Relaxed crystal structures

GaSbO4 (I41md), relaxed in r2SCANh:
{"group": "I4_1md", "cell": {"a": 6.485, "c": 6.067}, "sites": [["Ga", "4a", 0, 0, 0], ["Sb", "4a", 0, 0, 0.514], ["O", "8b", 0, 0.3024, 1.0051], ["O", "8b", 0, 0.3081, 0.5086]]}

CuGaO2 (Pna21), relaxed in r2SCANh:
{"group": "Pna2_1", "cell": {"a": 5.464, "b": 6.619, "c": 5.222}, "sites": [["Ga", "4a", 0.0794, 0.1234, 0], ["Cu", "4a", 0.4768, 0.1225, 0.4723], ["O", "4a", 0.4008, 0.1535, 0.8978], ["O", "4a", 0.057, 0.1018, 0.3521]]}

LiCuGa2O4 (Pc), relaxed in r2SCANh:
{"group": "Pn", "cell": {"a": 5.144, "b": 5.411, "c": 6.429, "beta": 89.79}, "sites": [["Ga", "2a", 0, 0.8284, 0.125], ["Ga", "2a", 0.5009, 0.6688, 0.8766], ["Cu", "2a", 0.5094, 0.1793, 0.1169], ["Li", "2a", 0.9964, 0.3333, 0.8741], ["O", "2a", 0.9087, 0.1564, 0.1398], ["O", "2a", 0.3789, 0.3495, 0.8507], ["O", "2a", 0.357, 0.8029, 0.1134], ["O", "2a", 0.8587, 0.6753, 0.8958]]}

Ga3O3N (R-3m), relaxed in r2SCANh:
{"group": "R-3m", "cell": {"a": 5.823, "c": 14.508}, "sites": [["Ga", "3b", 0, 0, 0.5], ["Ga", "9e", 0.5, 0, 0], ["Ga", "6c", 0, 0, 0.1368], ["N", "6c", 0, 0, 0.2669], ["O", "18h", 0.1738, 0.8262, 0.0861]]}
